Relaxed surfaces of MnPd3 (I4/mmm)

Miller indices refer to the conventional cell with roughly a = 3.9 Å, c = 15.5 Å. A slab's termination, or an adsorbate's site, needn't be the most stable one. Unless it was free, the lattice is the bulk crystal's, which may come from another functional.

A (001) slab (4 Mn and 12 Pd atoms, net moment 0.3 μB), relaxed in RPBE with the first 8 atoms held:
16
Lattice="3.9591 0 0 0 3.9591 0 0 0 28.1907" pbc="T T F"
Pd 0 0 11.116
Mn 1.98 1.98 11.108
Pd 1.98 0 13.102
Pd 0 1.98 13.102
Mn 0 0 15.096
Pd 1.98 1.98 15.088
Pd 1.98 0 17.077
Pd 0 1.98 17.077
Pd 0 0 7.076
Mn 1.98 1.98 7.247
Pd 1.98 0 9.107
Pd 0 1.98 9.107
Pd 1.98 1.98 19.05
Mn 0 0 19.086
Pd 1.98 0 20.998
Pd 0 1.98 20.998

A (001) slab with H added as an adsorbate (1 H, 8 Mn and 24 Pd atoms, net moment 0.3 μB), relaxed in RPBE with the first 24 atoms held:
33
Lattice="3.9591 3.9591 0 -3.9591 3.9591 0 0 0 28.1907" pbc="T T F"
Pd 0 0 5.826
Pd 0 3.959 5.826
Mn -1.98 1.98 5.997
Mn 1.98 1.98 5.997
Pd 0 1.98 7.857
Pd -1.98 3.959 7.857
Pd 1.98 3.959 7.857
Pd 0 5.939 7.857
Pd 0 0 9.866
Mn -1.98 1.98 9.858
Mn 1.98 1.98 9.858
Pd 0 3.959 9.866
Pd 0 1.98 11.852
Pd -1.98 3.959 11.852
Pd 1.98 3.959 11.852
Pd 0 5.939 11.852
Mn 0 0 13.846
Pd -1.98 1.98 13.838
Pd 1.98 1.98 13.838
Mn 0 3.959 13.846
Pd 0 1.98 15.827
Pd -1.98 3.959 15.827
Pd 1.98 3.959 15.827
Pd 0 5.939 15.827
Mn 0 0 17.838
Pd -1.98 1.98 17.79
Pd 1.98 1.98 17.82
Mn 0 3.959 17.838
Pd -0.006 1.98 19.771
Pd -1.98 3.953 19.771
Pd 1.98 3.965 19.771
Pd 0.006 5.939 19.771
H -1.98 1.98 20.088

A (001) slab with H added as an adsorbate (1 H, 8 Mn and 24 Pd atoms, net moment 0.5 μB), relaxed in RPBE with the first 24 atoms held:
33
Lattice="3.9591 3.9591 0 -3.9591 3.9591 0 0 0 28.1907" pbc="T T F"
Pd 0 0 5.826
Pd 0 3.959 5.826
Mn -1.98 1.98 5.997
Mn 1.98 1.98 5.997
Pd 0 1.98 7.857
Pd -1.98 3.959 7.857
Pd 1.98 3.959 7.857
Pd 0 5.939 7.857
Pd 0 0 9.866
Mn -1.98 1.98 9.858
Mn 1.98 1.98 9.858
Pd 0 3.959 9.866
Pd 0 1.98 11.852
Pd -1.98 3.959 11.852
Pd 1.98 3.959 11.852
Pd 0 5.939 11.852
Mn 0 0 13.846
Pd -1.98 1.98 13.838
Pd 1.98 1.98 13.838
Mn 0 3.959 13.846
Pd 0 1.98 15.827
Pd -1.98 3.959 15.827
Pd 1.98 3.959 15.827
Pd 0 5.939 15.827
Mn 0 0 17.813
Pd -1.98 1.98 17.804
Pd 1.98 1.98 17.804
Mn 0 3.959 17.824
Pd 0 1.984 19.777
Pd -1.975 3.959 19.777
Pd 1.975 3.959 19.777
Pd 0 5.934 19.777
H 0 0 19.99

A (001) slab (8 Mn and 24 Pd atoms, net moment 0.6 μB), relaxed in RPBE with the first 24 atoms held:
32
Lattice="3.9591 3.9591 0 -3.9591 3.9591 0 0 0 28.1907" pbc="T T F"
Pd 0 1.98 5.943
Pd -1.98 3.959 5.943
Pd 1.98 3.959 5.943
Pd 0 5.939 5.943
Mn 0 0 7.854
Pd -1.98 1.98 7.891
Pd 1.98 1.98 7.891
Mn 0 3.959 7.854
Pd 0 1.98 9.864
Pd -1.98 3.959 9.864
Pd 1.98 3.959 9.864
Pd 0 5.939 9.864
Mn 0 0 11.844
Mn 0 3.959 11.844
Pd -1.98 1.98 11.852
Pd 1.98 1.98 11.852
Pd 0 1.98 13.838
Pd -1.98 3.959 13.838
Pd 1.98 3.959 13.838
Pd 0 5.939 13.838
Pd 0 0 15.824
Mn -1.98 1.98 15.832
Mn 1.98 1.98 15.832
Pd 0 3.959 15.824
Pd 0 1.98 17.833
Pd -1.98 3.959 17.833
Pd 1.98 3.959 17.833
Pd 0 5.939 17.833
Mn -1.98 1.98 19.693
Mn 1.98 1.98 19.693
Pd 0 0 19.862
Pd 0 3.959 19.862

A (114) slab with H added as an adsorbate (1 H, 16 Mn and 48 Pd atoms, net moment 0.3 μB), relaxed in RPBE with the first 32 atoms held:
65
Lattice="5.599 0 0 0 19.4449 0 0 0 21.154" pbc="T T F"
Pd 1.4 0.788 5.891
Pd 4.199 0.788 5.891
Pd 0 3.207 5.891
Pd 1.41 5.649 5.889
Pd 4.189 5.649 5.889
Pd 2.8 8.066 5.9
Pd 1.399 10.51 5.891
Pd 4.2 10.51 5.891
Pd 2.8 12.93 5.891
Pd 1.389 15.372 5.889
Pd 4.21 15.372 5.889
Pd 0 17.789 5.9
Mn 2.8 3.212 5.992
Mn 0 8.102 6.015
Mn 0 12.934 5.992
Mn 2.8 17.824 6.015
Mn 0 1.611 8.136
Mn 2.8 6.468 8.145
Mn 2.8 11.333 8.136
Mn 0 16.191 8.145
Pd 2.8 1.597 8.178
Pd 1.397 4.04 8.194
Pd 4.202 4.04 8.194
Pd 0 6.457 8.175
Pd 1.407 8.901 8.202
Pd 4.192 8.901 8.202
Pd 0 11.319 8.178
Pd 1.403 13.762 8.194
Pd 4.196 13.762 8.194
Pd 2.8 16.179 8.175
Pd 1.393 18.623 8.202
Pd 4.206 18.623 8.202
Pd 1.407 17.005 10.447
Pd 4.192 17.005 10.447
Pd 0 0.003 10.474
Pd 1.397 2.418 10.457
Pd 4.202 2.418 10.457
Mn 0 4.842 10.526
Pd 2.8 4.861 10.483
Pd 1.391 7.287 10.459
Pd 4.208 7.287 10.459
Mn 0 9.716 10.499
Pd 2.8 9.73 10.47
Pd 1.403 12.145 10.454
Pd 4.196 12.145 10.454
Pd 0 14.591 10.471
Mn 2.8 14.571 10.516
Mn 2.8 19.434 10.505
Mn 2.8 3.229 12.644
Mn 2.8 8.11 12.641
Mn 0 12.979 12.646
Mn 0 17.806 12.636
Pd 1.383 10.546 12.745
Pd 4.216 10.546 12.745
Pd 2.8 17.841 12.746
Pd 1.413 0.805 12.757
Pd 4.186 0.805 12.757
Pd 0 3.236 12.76
Pd 1.42 5.669 12.778
Pd 4.179 5.669 12.778
Pd 0 8.139 12.818
Pd 2.8 12.985 12.751
Pd 1.398 15.4 12.757
Pd 4.201 15.4 12.757
H 0 6.445 13.595

A (114) slab with H added as an adsorbate (1 H, 16 Mn and 48 Pd atoms, net moment 0.3 μB), relaxed in RPBE with the first 32 atoms held:
65
Lattice="5.599 0 0 0 19.4449 0 0 0 21.154" pbc="T T F"
Pd 1.4 0.788 5.891
Pd 4.199 0.788 5.891
Pd 0 3.207 5.891
Pd 1.41 5.649 5.889
Pd 4.189 5.649 5.889
Pd 2.8 8.066 5.9
Pd 1.399 10.51 5.891
Pd 4.2 10.51 5.891
Pd 2.8 12.93 5.891
Pd 1.389 15.372 5.889
Pd 4.21 15.372 5.889
Pd 0 17.789 5.9
Mn 2.8 3.212 5.992
Mn 0 8.102 6.015
Mn 0 12.934 5.992
Mn 2.8 17.824 6.015
Mn 0 1.611 8.136
Mn 2.8 6.468 8.145
Mn 2.8 11.333 8.136
Mn 0 16.191 8.145
Pd 2.8 1.597 8.178
Pd 1.397 4.04 8.194
Pd 4.202 4.04 8.194
Pd 0 6.457 8.175
Pd 1.407 8.901 8.202
Pd 4.192 8.901 8.202
Pd 0 11.319 8.178
Pd 1.403 13.762 8.194
Pd 4.196 13.762 8.194
Pd 2.8 16.179 8.175
Pd 1.393 18.623 8.202
Pd 4.206 18.623 8.202
Pd 1.406 17.003 10.447
Pd 4.193 17.003 10.447
Pd 0 0.005 10.473
Pd 1.395 2.419 10.463
Pd 4.203 2.419 10.463
Mn 0 4.841 10.527
Pd 2.8 4.866 10.471
Pd 1.399 7.276 10.456
Pd 4.201 7.276 10.456
Mn 0 9.708 10.506
Pd 2.8 9.727 10.475
Pd 1.403 12.141 10.454
Pd 4.196 12.141 10.454
Pd 0 14.587 10.471
Mn 2.8 14.567 10.514
Mn 2.799 19.431 10.505
Mn 2.8 8.1 12.632
Mn 0 12.975 12.647
Mn 0 17.805 12.633
Pd 1.413 0.806 12.748
Pd 4.186 0.806 12.748
Mn 2.799 3.244 12.654
Pd 0 8.138 12.739
Pd 2.8 12.977 12.749
Pd 2.799 17.835 12.748
Pd -0.001 3.237 12.823
Pd 1.417 5.674 12.795
Pd 4.182 5.673 12.796
Pd 1.387 10.543 12.758
Pd 4.213 10.543 12.758
Pd 1.398 15.394 12.755
Pd 4.201 15.394 12.755
H 0.001 4.864 13.643

A (114) slab with H added as an adsorbate (1 H, 16 Mn and 48 Pd atoms, net moment 0.3 μB), relaxed in RPBE with the first 32 atoms held:
65
Lattice="5.599 0 0 0 19.4449 0 0 0 21.154" pbc="T T F"
Pd 1.4 0.788 5.891
Pd 4.199 0.788 5.891
Pd 0 3.207 5.891
Pd 1.41 5.649 5.889
Pd 4.189 5.649 5.889
Pd 2.8 8.066 5.9
Pd 1.399 10.51 5.891
Pd 4.2 10.51 5.891
Pd 2.8 12.93 5.891
Pd 1.389 15.372 5.889
Pd 4.21 15.372 5.889
Pd 0 17.789 5.9
Mn 2.8 3.212 5.992
Mn 0 8.102 6.015
Mn 0 12.934 5.992
Mn 2.8 17.824 6.015
Mn 0 1.611 8.136
Mn 2.8 6.468 8.145
Mn 2.8 11.333 8.136
Mn 0 16.191 8.145
Pd 2.8 1.597 8.178
Pd 1.397 4.04 8.194
Pd 4.202 4.04 8.194
Pd 0 6.457 8.175
Pd 1.407 8.901 8.202
Pd 4.192 8.901 8.202
Pd 0 11.319 8.178
Pd 1.403 13.762 8.194
Pd 4.196 13.762 8.194
Pd 2.8 16.179 8.175
Pd 1.393 18.623 8.202
Pd 4.206 18.623 8.202
Pd 1.405 7.28 10.444
Pd 0.001 0.006 10.481
Pd 1.397 2.42 10.459
Pd 4.203 2.42 10.458
Mn 0.002 4.849 10.518
Pd 2.807 4.867 10.472
Pd 4.213 7.294 10.468
Mn 0.01 9.717 10.524
Pd 2.805 9.734 10.481
Pd 1.402 12.143 10.466
Pd 4.196 12.143 10.458
Pd 0.001 14.589 10.476
Mn 2.801 14.573 10.518
Pd 1.408 17.007 10.451
Pd 4.193 17.007 10.451
Mn 2.8 19.437 10.51
Mn 0 17.811 12.642
Mn 2.798 3.245 12.655
Mn 2.783 8.098 12.657
Pd 2.799 12.986 12.745
Mn 5.596 12.98 12.656
Pd 1.411 0.817 12.77
Pd 4.185 0.817 12.77
Pd 5.593 3.252 12.762
Pd 1.407 5.659 12.755
Pd 4.197 5.674 12.757
Pd 5.593 8.096 12.789
Pd 1.411 10.549 12.808
Pd 4.23 10.551 12.771
Pd 1.4 15.404 12.765
Pd 4.203 15.407 12.767
Pd 2.8 17.847 12.753
H 1.061 9.099 13.734

A (114) slab with CO added as an adsorbate (1 C, 16 Mn, 1 O and 48 Pd atoms, net moment 0.4 μB), relaxed in RPBE with the first 32 atoms held:
66
Lattice="5.599 0 0 0 19.4449 0 0 0 21.154" pbc="T T F"
Pd 1.4 0.788 5.891
Pd 4.199 0.788 5.891
Pd 0 3.207 5.891
Pd 1.41 5.649 5.889
Pd 4.189 5.649 5.889
Pd 2.8 8.066 5.9
Pd 1.399 10.51 5.891
Pd 4.2 10.51 5.891
Pd 2.8 12.93 5.891
Pd 1.389 15.372 5.889
Pd 4.21 15.372 5.889
Pd 0 17.789 5.9
Mn 2.8 3.212 5.992
Mn 0 8.102 6.015
Mn 0 12.934 5.992
Mn 2.8 17.824 6.015
Mn 0 1.611 8.136
Mn 2.8 6.468 8.145
Mn 2.8 11.333 8.136
Mn 0 16.191 8.145
Pd 2.8 1.597 8.178
Pd 1.397 4.04 8.194
Pd 4.202 4.04 8.194
Pd 0 6.457 8.175
Pd 1.407 8.901 8.202
Pd 4.192 8.901 8.202
Pd 0 11.319 8.178
Pd 1.403 13.762 8.194
Pd 4.196 13.762 8.194
Pd 2.8 16.179 8.175
Pd 1.393 18.623 8.202
Pd 4.206 18.623 8.202
Pd 1.405 17.002 10.449
Pd 4.191 17.002 10.45
Pd 5.597 0 10.482
Pd 1.394 2.413 10.458
Pd 4.2 2.414 10.459
Mn 5.596 4.84 10.516
Pd 2.796 4.863 10.475
Pd 1.386 7.281 10.456
Pd 4.205 7.281 10.456
Pd 2.796 9.723 10.5
Mn 5.596 9.712 10.499
Pd 1.402 12.131 10.469
Pd 4.192 12.131 10.469
Mn 2.797 14.565 10.518
Pd 5.597 14.583 10.472
Mn 2.798 19.431 10.51
Mn 2.793 8.041 12.625
Mn 5.595 12.996 12.648
Mn 5.596 17.802 12.642
Mn 2.796 3.229 12.655
Pd 2.795 12.971 12.748
Pd 1.409 0.806 12.769
Pd 4.183 0.807 12.77
Pd 5.595 3.241 12.762
Pd 1.396 5.656 12.758
Pd 4.191 5.655 12.759
Pd 5.593 8.1 12.837
Pd 1.38 10.52 12.839
Pd 4.204 10.521 12.838
Pd 1.396 15.398 12.764
Pd 4.196 15.397 12.764
Pd 2.797 17.838 12.751
C 5.59 9.707 14.183
O 5.59 9.71 15.372

A (114) slab with CO added as an adsorbate (1 C, 16 Mn, 1 O and 48 Pd atoms, net moment 0.6 μB), relaxed in RPBE with the first 32 atoms held:
66
Lattice="5.599 0 0 0 19.4449 0 0 0 21.154" pbc="T T F"
Pd 1.4 0.788 5.891
Pd 4.199 0.788 5.891
Pd 0 3.207 5.891
Pd 1.41 5.649 5.889
Pd 4.189 5.649 5.889
Pd 2.8 8.066 5.9
Pd 1.399 10.51 5.891
Pd 4.2 10.51 5.891
Pd 2.8 12.93 5.891
Pd 1.389 15.372 5.889
Pd 4.21 15.372 5.889
Pd 0 17.789 5.9
Mn 2.8 3.212 5.992
Mn 0 8.102 6.015
Mn 0 12.934 5.992
Mn 2.8 17.824 6.015
Mn 0 1.611 8.136
Mn 2.8 6.468 8.145
Mn 2.8 11.333 8.136
Mn 0 16.191 8.145
Pd 2.8 1.597 8.178
Pd 1.397 4.04 8.194
Pd 4.202 4.04 8.194
Pd 0 6.457 8.175
Pd 1.407 8.901 8.202
Pd 4.192 8.901 8.202
Pd 0 11.319 8.178
Pd 1.403 13.762 8.194
Pd 4.196 13.762 8.194
Pd 2.8 16.179 8.175
Pd 1.393 18.623 8.202
Pd 4.206 18.623 8.202
Pd 5.597 0.004 10.478
Pd 1.391 2.422 10.471
Pd 4.205 2.423 10.472
Mn 5.598 4.84 10.513
Pd 2.798 4.865 10.488
Pd 1.395 7.271 10.47
Pd 4.2 7.271 10.469
Pd 2.798 9.723 10.479
Mn 5.598 9.71 10.508
Pd 1.402 12.141 10.457
Pd 4.195 12.141 10.457
Mn 2.799 14.568 10.519
Pd 5.598 14.587 10.474
Pd 1.406 17.003 10.451
Pd 4.192 17.002 10.451
Mn 2.798 19.432 10.507
Mn 2.797 3.213 12.642
Mn 2.798 8.109 12.64
Mn 5.598 17.8 12.64
Pd 5.597 8.148 12.743
Mn 5.598 12.977 12.657
Pd 1.41 0.8 12.76
Pd 4.186 0.8 12.761
Pd 1.4 5.658 12.831
Pd 4.196 5.657 12.831
Pd 1.386 10.55 12.767
Pd 4.209 10.55 12.767
Pd 2.798 12.979 12.76
Pd 1.396 15.393 12.765
Pd 4.201 15.393 12.765
Pd 2.798 17.831 12.755
Pd 5.597 3.246 12.866
C 5.595 4.876 14.194
O 5.595 4.896 15.381

A (114) slab (16 Mn and 48 Pd atoms), relaxed in RPBE with the first 32 atoms held:
64
Lattice="5.599 0 0 0 19.4449 0 0 0 21.154" pbc="T T F"
Pd 1.4 0.788 5.891
Pd 4.199 0.788 5.891
Pd 0 3.207 5.891
Pd 1.41 5.649 5.889
Pd 4.189 5.649 5.889
Pd 2.8 8.066 5.9
Pd 1.399 10.51 5.891
Pd 4.2 10.51 5.891
Pd 2.8 12.93 5.891
Pd 1.389 15.372 5.889
Pd 4.21 15.372 5.889
Pd 0 17.789 5.9
Mn 2.8 3.212 5.992
Mn 0 8.102 6.015
Mn 0 12.934 5.992
Mn 2.8 17.824 6.015
Mn 0 1.611 8.136
Mn 2.8 6.468 8.145
Mn 2.8 11.333 8.136
Mn 0 16.191 8.145
Pd 2.8 1.597 8.178
Pd 1.397 4.04 8.194
Pd 4.202 4.04 8.194
Pd 0 6.457 8.175
Pd 1.407 8.901 8.202
Pd 4.192 8.901 8.202
Pd 0 11.319 8.178
Pd 1.403 13.762 8.194
Pd 4.196 13.762 8.194
Pd 2.8 16.179 8.175
Pd 1.393 18.623 8.202
Pd 4.206 18.623 8.202
Pd 1.394 7.278 10.449
Pd 4.206 7.278 10.449
Pd 1.406 17.002 10.448
Pd 4.193 17.001 10.448
Pd 0 0 10.479
Pd 1.397 2.416 10.457
Pd 4.203 2.416 10.457
Mn 0 4.845 10.516
Pd 2.8 4.861 10.474
Mn 0 9.711 10.505
Pd 2.8 9.724 10.481
Pd 1.403 12.138 10.46
Pd 4.196 12.138 10.46
Pd 0 14.585 10.472
Mn 2.8 14.566 10.516
Mn 2.8 19.431 10.506
Mn 2.8 8.083 12.631
Mn 0 12.97 12.65
Mn 0 17.802 12.636
Mn 2.8 3.248 12.652
Pd 2.799 17.841 12.747
Pd 1.412 0.812 12.762
Pd 4.186 0.812 12.762
Pd 0 3.252 12.753
Pd 1.4 5.675 12.759
Pd 4.199 5.675 12.759
Pd 0 8.123 12.753
Pd 1.388 10.534 12.768
Pd 4.211 10.534 12.768
Pd 2.799 12.973 12.76
Pd 1.399 15.393 12.757
Pd 4.2 15.393 12.757
